Relaxed structures: Fm-3m Pt(100) on P42/mnm ZnF2(101)

10 cells of Pt(100) on 3 of ZnF2(101), with [011] along [10-1]; the film is strained by +1.2% and +1.0% in the plane and −1.8% along its normal. The learned potential PET-MAD placed the film on the substrate, for up to three pairs of terminations. DFT then relaxed up to 6 Å on each side of the interface, with the rest of the substrate held and the rest of the film rigid, and the same atoms of each slab alone.

The interface (F84Pt60Zn42), relaxed in r2SCAN+rVV10:
186
Lattice="0 5.6338 0 -14.0489 0 0 0 0 43.2" pbc="T T F"
F -13.109 0.797 7.337
F -8.426 0.797 7.337
F -3.743 0.797 7.337
F -12.651 3.614 7.335
F -7.968 3.614 7.335
F -3.285 3.614 7.335
Zn -11.854 2.051 8.121
Zn -7.171 2.051 8.121
Zn -2.488 2.051 8.121
Zn -13.906 4.866 8.124
Zn -9.223 4.866 8.124
Zn -4.54 4.866 8.124
F -10.78 0.369 8.794
F -6.097 0.369 8.794
F -1.414 0.369 8.794
F -10.294 3.182 8.794
F -5.611 3.182 8.794
F -0.928 3.182 8.794
F -12.625 1.882 9.966
F -7.942 1.882 9.966
F -3.259 1.882 9.966
F -13.132 4.696 9.966
F -8.449 4.696 9.966
F -3.766 4.696 9.966
Zn -11.674 0.238 10.661
Zn -6.991 0.238 10.661
Zn -2.308 0.238 10.661
Zn -9.402 3.054 10.662
Zn -4.719 3.054 10.662
Zn -0.036 3.054 10.662
F -10.284 1.421 11.456
F -5.601 1.421 11.456
F -0.918 1.421 11.456
F -10.79 4.24 11.455
F -6.107 4.24 11.455
F -1.424 4.24 11.455
F -12.631 0.152 12.486
F -7.948 0.152 12.486
F -3.265 0.152 12.486
F -13.125 2.969 12.486
F -8.443 2.969 12.486
F -3.759 2.969 12.486
Zn -9.366 1.331 13.274
Zn -4.683 1.331 13.274
Zn 0 1.331 13.274
Zn -11.707 4.148 13.274
Zn -7.024 4.148 13.274
Zn -2.341 4.148 13.274
F -10.784 2.51 14.062
F -6.101 2.51 14.062
F -1.418 2.51 14.062
F -10.289 5.327 14.062
F -5.606 5.327 14.062
F -0.923 5.327 14.062
F -13.125 1.228 15.089
F -8.443 1.228 15.089
F -3.759 1.228 15.089
F -12.631 4.045 15.089
F -7.948 4.045 15.089
F -3.265 4.045 15.089
Zn -11.707 2.407 15.877
Zn -7.024 2.407 15.877
Zn -2.341 2.407 15.877
Zn -9.366 5.224 15.877
Zn -4.683 5.224 15.877
Zn 0 5.224 15.877
F -10.784 0.769 16.666
F -6.101 0.769 16.666
F -1.418 0.769 16.666
F -10.289 3.585 16.666
F -5.606 3.585 16.666
F -0.923 3.585 16.666
F -12.631 2.304 17.693
F -7.948 2.304 17.693
F -3.265 2.304 17.693
F -13.125 5.121 17.693
F -8.443 5.121 17.693
F -3.759 5.121 17.693
Zn -11.707 0.665 18.481
Zn -7.024 0.665 18.481
Zn -2.341 0.665 18.481
Zn -9.366 3.482 18.481
Zn -4.683 3.482 18.481
Zn 0 3.482 18.481
F -10.289 1.844 19.269
F -5.606 1.844 19.269
F -0.923 1.844 19.269
F -10.784 4.661 19.269
F -6.101 4.661 19.269
F -1.418 4.661 19.269
F -12.588 0.604 20.325
F -7.902 0.581 20.321
F -3.22 0.605 20.323
F -13.171 3.423 20.323
F -8.488 3.396 20.32
F -3.803 3.421 20.326
Zn -9.382 1.719 21.083
Zn -0.023 1.747 21.071
Zn -4.718 1.759 21.08
Zn -7.009 4.536 21.082
Zn -11.672 4.576 21.08
Zn -2.318 4.564 21.071
F -10.149 0.006 21.83
F -5.475 0.013 21.781
F -0.812 0.034 21.823
F -10.915 2.832 21.783
F -6.239 2.826 21.831
F -1.53 2.849 21.821
F -3.855 1.752 22.938
F -12.533 4.567 22.938
F -13.289 1.742 22.96
F -8.56 1.736 22.956
F -7.825 4.555 22.957
F -3.103 4.558 22.96
Zn -4.609 0.013 23.623
Zn -11.782 2.829 23.625
Zn -14.039 0.009 23.706
Zn -2.349 2.827 23.706
Zn -9.271 0.019 23.769
Zn -7.117 2.836 23.769
F -10.999 1.06 24.108
F -5.388 3.877 24.106
F -1.679 1.005 24.212
F -6.214 1.083 24.18
F -0.66 3.822 24.214
F -10.177 3.9 24.178
Pt -11.009 0.528 26.238
Pt -2.671 0.5 26.183
Pt -8.263 0.557 26.239
Pt -13.705 3.317 26.183
Pt -5.369 3.345 26.238
Pt -8.118 3.374 26.239
Pt -13.717 0.555 26.301
Pt -5.376 0.554 26.257
Pt -11 3.371 26.256
Pt -2.662 3.373 26.302
Pt -1.175 2.009 28.106
Pt -1.153 4.826 28.106
Pt -9.581 2.028 28.174
Pt -6.783 2.038 28.169
Pt -12.39 2.116 28.153
Pt -4.004 2.06 28.201
Pt -6.797 4.845 28.173
Pt -12.374 4.875 28.201
Pt -9.596 4.856 28.17
Pt -3.987 4.934 28.153
Pt -13.809 0.68 30.044
Pt -2.568 3.497 30.044
Pt -11.019 0.695 30.09
Pt -8.194 0.66 30.083
Pt -5.389 0.684 30.089
Pt -2.552 0.671 30.077
Pt -13.825 3.487 30.077
Pt -10.989 3.501 30.089
Pt -8.183 3.477 30.082
Pt -5.359 3.513 30.09
Pt -12.403 2.09 31.994
Pt -9.594 2.09 31.994
Pt -6.784 2.09 31.994
Pt -3.974 2.09 31.994
Pt -1.164 2.09 31.994
Pt -12.403 4.907 31.994
Pt -9.594 4.907 31.994
Pt -6.784 4.907 31.994
Pt -3.974 4.907 31.994
Pt -1.164 4.907 31.994
Pt -13.807 0.681 33.92
Pt -10.997 0.681 33.92
Pt -8.187 0.681 33.92
Pt -5.377 0.681 33.92
Pt -2.568 0.681 33.92
Pt -13.807 3.498 33.92
Pt -10.997 3.498 33.92
Pt -8.187 3.498 33.92
Pt -5.377 3.498 33.92
Pt -2.568 3.498 33.92
Pt -12.401 2.092 35.798
Pt -9.591 2.092 35.798
Pt -6.781 2.092 35.798
Pt -3.971 2.092 35.798
Pt -1.162 2.092 35.798
Pt -12.401 4.909 35.798
Pt -9.591 4.909 35.798
Pt -6.781 4.909 35.798
Pt -3.971 4.909 35.798
Pt -1.162 4.909 35.798

The strained slab of Fm-3m Pt(100) alone (Pt60), relaxed in r2SCAN+rVV10:
60
Lattice="0 5.6338 0 -14.0489 0 0 0 0 23.04" pbc="T T F"
Pt -13.807 0.691 6.772
Pt -10.998 0.691 6.772
Pt -8.188 0.691 6.772
Pt -5.378 0.691 6.772
Pt -2.568 0.691 6.772
Pt -13.807 3.508 6.772
Pt -10.997 3.508 6.772
Pt -8.188 3.508 6.772
Pt -5.378 3.508 6.772
Pt -2.568 3.508 6.772
Pt -12.403 2.099 8.648
Pt -9.593 2.1 8.648
Pt -6.783 2.1 8.648
Pt -3.973 2.099 8.648
Pt -1.163 2.099 8.648
Pt -12.403 4.916 8.648
Pt -9.593 4.917 8.648
Pt -6.783 4.917 8.648
Pt -3.973 4.916 8.648
Pt -1.164 4.916 8.648
Pt -13.808 0.691 10.56
Pt -10.998 0.691 10.56
Pt -8.189 0.691 10.56
Pt -5.379 0.691 10.56
Pt -2.569 0.691 10.56
Pt -13.808 3.508 10.56
Pt -10.998 3.508 10.56
Pt -8.189 3.508 10.56
Pt -5.379 3.508 10.56
Pt -2.569 3.508 10.56
Pt -12.404 2.099 12.481
Pt -9.594 2.099 12.481
Pt -6.784 2.099 12.481
Pt -3.974 2.099 12.481
Pt -1.165 2.099 12.481
Pt -12.404 4.916 12.481
Pt -9.594 4.916 12.481
Pt -6.784 4.916 12.481
Pt -3.974 4.916 12.481
Pt -1.165 4.916 12.481
Pt -13.807 0.69 14.407
Pt -10.997 0.69 14.407
Pt -8.188 0.69 14.407
Pt -5.378 0.69 14.407
Pt -2.568 0.69 14.407
Pt -13.807 3.507 14.407
Pt -10.997 3.507 14.407
Pt -8.188 3.507 14.407
Pt -5.378 3.507 14.407
Pt -2.568 3.507 14.407
Pt -12.401 2.101 16.285
Pt -9.591 2.101 16.285
Pt -6.781 2.101 16.285
Pt -3.972 2.101 16.285
Pt -1.162 2.101 16.285
Pt -12.401 4.918 16.285
Pt -9.591 4.918 16.285
Pt -6.781 4.918 16.285
Pt -3.972 4.918 16.285
Pt -1.162 4.918 16.285
